Relaxed structures: C2/m Ni3Sn4(100) on Pnnm InS(100)

2 cells of Ni3Sn4(100) on 1 of InS(100), with [010] along [001]; the film is strained by +2.9% and −2.1% in the plane and −0.2% along its normal. The learned potential PET-MAD placed the film on the substrate, for up to three pairs of terminations. DFT then relaxed up to 6 Å on each side of the interface, with the rest of the substrate held and the rest of the film rigid, and the same atoms of each slab alone.

The interface (20 In, 12 Ni, 20 S and 16 Sn atoms), relaxed in r2SCAN+rVV10:
68
Lattice="3.9544 0 0 0 10.6999 0 0 0 50.4" pbc="T T F"
S 0.004 6.6 7.468
In 1.982 6.918 8.802
S 1.981 9.19 9.953
In 1.972 4.712 10.667
In 0.004 9.355 11.51
S 3.949 3.404 11.672
S 0.005 6.921 12.329
In 3.954 1.146 12.807
In 1.982 6.64 13.94
S 1.977 1.636 14.37
S 1.977 9.064 14.539
In 1.977 4.075 15.014
In 0 9.425 16.138
S 0 3.714 16.613
S 0 6.986 16.782
In 0 1.275 17.258
In 1.977 6.625 18.382
S 1.977 1.636 18.857
S 1.977 9.064 19.026
In 1.977 4.075 19.502
In 0 9.425 20.625
S 0 3.714 21.101
S 0 6.986 21.27
In 0 1.275 21.746
In 1.977 6.625 22.869
S 1.977 1.636 23.345
S 1.977 9.064 23.514
In 1.977 4.075 23.989
In 0 9.425 25.113
S 3.954 3.723 25.556
S 0.062 7.07 25.958
In 3.944 1.294 26.212
In 2.048 6.377 27.432
S 1.967 1.537 27.819
In 1.926 3.945 28.739
S 2.219 7.896 29.424
In 3.898 10.546 29.68
S 3.901 3.665 30.273
In 0.296 7.111 31.031
S 1.893 1.002 31.813
Ni 3.882 4.834 32.132
Ni 3.863 10.636 32.322
Sn 1.891 3.503 33.008
Sn 1.865 8.996 32.986
Sn 3.824 6.46 34.106
Sn 3.85 1.216 34.409
Ni 3.858 3.83 34.698
Ni 3.835 9.21 34.756
Ni 1.846 7.62 35.389
Ni 1.874 2.354 35.611
Sn 1.868 5.016 36.008
Sn 1.865 10.304 36.063
Sn 3.835 7.98 37.163
Sn 3.847 2.692 37.255
Ni 1.865 1.192 38.05
Ni 1.865 6.542 38.05
Sn 3.844 5.12 38.913
Sn 3.844 10.47 38.913
Sn 1.867 2.679 40.092
Sn 1.867 8.029 40.092
Ni 1.867 0.081 40.556
Ni 1.867 5.431 40.556
Ni 3.843 3.844 41.24
Ni 3.843 9.194 41.24
Sn 3.844 1.224 42.066
Sn 3.844 6.574 42.066
Sn 1.866 4.306 42.976
Sn 1.866 9.656 42.976

The strained slab of C2/m Ni3Sn4(100) alone (12 Ni and 16 Sn atoms), relaxed in r2SCAN+rVV10:
28
Lattice="3.9544 0 0 0 10.6999 0 0 0 24" pbc="T T F"
Ni 3.875 4.707 6.745
Ni 3.875 10.058 6.744
Sn 1.898 3.378 7.346
Sn 1.898 8.729 7.346
Sn 3.875 1.177 8.36
Sn 3.875 6.528 8.358
Ni 3.875 3.843 9.16
Ni 3.875 9.193 9.16
Ni 1.898 2.263 9.741
Ni 1.898 7.613 9.74
Sn 1.898 5.033 10.289
Sn 1.898 10.382 10.29
Sn 3.876 2.635 11.462
Sn 3.876 7.984 11.461
Ni 1.899 1.201 12.312
Ni 1.899 6.551 12.312
Sn 3.878 5.13 13.174
Sn 3.878 10.48 13.174
Sn 1.901 2.689 14.353
Sn 1.901 8.039 14.353
Ni 1.9 0.09 14.817
Ni 1.9 5.44 14.817
Ni 3.877 3.853 15.502
Ni 3.877 9.203 15.502
Sn 3.877 1.233 16.328
Sn 3.877 6.583 16.328
Sn 1.899 4.315 17.237
Sn 1.899 9.665 17.237

The interface (20 In, 12 Ni, 20 S and 16 Sn atoms), relaxed in r2SCAN+rVV10:
68
Lattice="3.9544 0 0 0 10.6999 0 0 0 50.4" pbc="T T F"
S 0.004 6.6 7.167
In 1.982 6.918 8.5
S 1.981 9.19 9.652
In 1.972 4.712 10.366
In 0.004 9.355 11.209
S 3.949 3.404 11.371
S 0.005 6.921 12.028
In 3.954 1.146 12.506
In 1.982 6.64 13.639
S 1.977 1.636 14.068
S 1.977 9.064 14.238
In 1.977 4.075 14.713
In 0 9.425 15.837
S 0 3.714 16.312
S 0 6.986 16.481
In 0 1.275 16.957
In 1.977 6.625 18.081
S 1.977 1.636 18.556
S 1.977 9.064 18.725
In 1.977 4.075 19.201
In 0 9.425 20.324
S 0 3.714 20.8
S 0 6.986 20.969
In 0 1.275 21.445
In 1.977 6.625 22.568
S 1.977 1.636 23.044
S 1.977 9.064 23.213
In 1.977 4.075 23.688
In 0 9.425 24.812
S 0.006 3.698 25.276
S 3.894 7.018 25.495
In 0.053 1.26 25.947
In 1.914 6.599 27.066
S 2.029 1.602 27.53
In 2.106 4.077 28.163
S 1.652 8.717 28.329
S 0.121 3.806 29.726
In 3.601 9.094 29.992
In 0.274 1.204 30.087
S 2.25 1.645 31.756
Sn 2.532 4.02 32.565
Sn 2.564 8.707 32.726
Ni 2.484 0.503 33.542
Ni 2.514 6.209 33.645
Ni 0.54 4.474 34.175
Ni 0.535 9.793 34.242
Sn 0.497 1.895 34.497
Sn 0.539 7.257 34.63
Sn 2.516 4.78 35.864
Sn 2.521 10.137 35.887
Ni 0.543 3.363 36.679
Ni 0.549 8.702 36.722
Sn 2.523 1.928 37.48
Sn 2.526 7.254 37.515
Sn 0.549 4.921 38.68
Sn 0.549 10.271 38.68
Ni 0.548 2.252 39.223
Ni 0.548 7.602 39.223
Ni 2.527 0.719 39.951
Ni 2.527 6.069 39.951
Sn 2.526 3.384 40.508
Sn 2.526 8.734 40.508
Sn 0.55 1.125 41.741
Sn 0.55 6.474 41.741
Ni 2.526 4.964 42.357
Ni 2.526 10.314 42.357
Sn 0.549 3.694 43.269
Sn 0.549 9.044 43.269

The strained slab of C2/m Ni3Sn4(100) alone (12 Ni and 16 Sn atoms), relaxed in r2SCAN+rVV10:
28
Lattice="3.9544 0 0 0 10.6999 0 0 0 24" pbc="T T F"
Sn 2.533 3.495 6.859
Sn 2.533 8.846 6.859
Ni 2.533 0.694 7.553
Ni 2.533 6.043 7.554
Ni 0.556 4.524 8.214
Ni 0.556 9.874 8.214
Sn 0.556 1.875 8.534
Sn 0.556 7.225 8.534
Sn 2.533 4.795 9.864
Sn 2.533 10.145 9.864
Ni 0.556 3.337 10.657
Ni 0.556 8.687 10.657
Sn 2.533 1.895 11.476
Sn 2.533 7.245 11.476
Sn 0.557 4.878 12.657
Sn 0.557 10.228 12.657
Ni 0.556 2.209 13.2
Ni 0.556 7.559 13.2
Ni 2.534 0.676 13.928
Ni 2.534 6.026 13.928
Sn 2.533 3.341 14.484
Sn 2.533 8.691 14.484
Sn 0.558 1.082 15.718
Sn 0.558 6.432 15.718
Ni 2.533 4.921 16.334
Ni 2.533 10.271 16.334
Sn 0.556 3.651 17.245
Sn 0.556 9.001 17.245

The interface (20 In, 12 Ni, 20 S and 16 Sn atoms), relaxed in r2SCAN+rVV10:
68
Lattice="3.9544 0 0 0 10.6999 0 0 0 50.4" pbc="T T F"
S 0.004 6.6 7.154
In 1.982 6.918 8.487
S 1.981 9.19 9.639
In 1.972 4.712 10.352
In 0.004 9.355 11.195
S 3.949 3.404 11.357
S 0.005 6.921 12.014
In 3.954 1.146 12.493
In 1.982 6.64 13.626
S 1.977 1.636 14.055
S 1.977 9.064 14.224
In 1.977 4.075 14.7
In 0 9.425 15.823
S 0 3.714 16.299
S 0 6.986 16.468
In 0 1.275 16.943
In 1.977 6.625 18.067
S 1.977 1.636 18.542
S 1.977 9.064 18.712
In 1.977 4.075 19.187
In 0 9.425 20.311
S 0 3.714 20.786
S 0 6.986 20.956
In 0 1.275 21.431
In 1.977 6.625 22.555
S 1.977 1.636 23.03
S 1.977 9.064 23.199
In 1.977 4.075 23.675
In 0 9.425 24.799
S 0 3.703 25.256
S 0.001 7.008 25.488
In 0.001 1.268 25.953
In 1.978 6.528 27.034
S 1.978 1.608 27.527
In 1.979 4.049 28.243
S 1.979 8.707 28.242
S 0.002 3.799 29.809
In 0.002 9.141 29.799
In 0.003 1.207 30.118
S 1.98 1.463 31.76
Sn 0.004 9.149 32.688
Sn 0.005 3.955 32.854
Ni 1.981 10.669 33.408
Ni 1.982 5.308 33.689
Sn 0.005 6.818 34.348
Sn 0.004 1.462 34.393
Sn 1.982 9.229 35.501
Sn 1.982 3.802 35.621
Ni 1.982 6.549 36.03
Ni 1.982 1.152 36.066
Ni 0.005 8.07 36.818
Ni 0.004 2.681 36.91
Sn 0.005 0.015 37.358
Sn 0.005 5.413 37.376
Sn 1.982 2.397 38.573
Sn 1.982 7.747 38.573
Ni 0.005 3.838 39.369
Ni 0.005 9.188 39.369
Sn 1.983 5.276 40.188
Sn 1.983 10.626 40.188
Sn 0.008 2.428 41.521
Sn 0.008 7.778 41.521
Ni 0.005 5.047 41.832
Ni 0.005 10.397 41.832
Ni 1.984 1.214 42.47
Ni 1.984 6.564 42.47
Sn 1.984 4.013 43.288
Sn 1.984 9.363 43.288

The strained slab of C2/m Ni3Sn4(100) alone (12 Ni and 16 Sn atoms), relaxed in r2SCAN+rVV10:
28
Lattice="3.9544 0 0 0 10.6999 0 0 0 24" pbc="T T F"
Sn 0.006 4.059 6.793
Sn 0.006 9.409 6.793
Ni 1.983 0.011 7.655
Ni 1.983 5.361 7.656
Sn 0.006 1.546 8.296
Sn 0.006 6.897 8.296
Sn 1.984 3.806 9.537
Sn 1.984 9.156 9.537
Ni 1.984 1.161 10.018
Ni 1.984 6.511 10.018
Ni 0.006 2.659 10.833
Ni 0.006 8.01 10.833
Sn 0.006 0.016 11.324
Sn 0.006 5.366 11.324
Sn 1.984 2.368 12.529
Sn 1.984 7.718 12.529
Ni 0.007 3.81 13.326
Ni 0.007 9.16 13.326
Sn 1.985 5.247 14.144
Sn 1.985 10.597 14.144
Sn 0.01 2.4 15.477
Sn 0.01 7.75 15.477
Ni 0.007 5.018 15.789
Ni 0.007 10.368 15.789
Ni 1.987 1.185 16.427
Ni 1.987 6.535 16.427
Sn 1.986 3.985 17.244
Sn 1.986 9.335 17.244
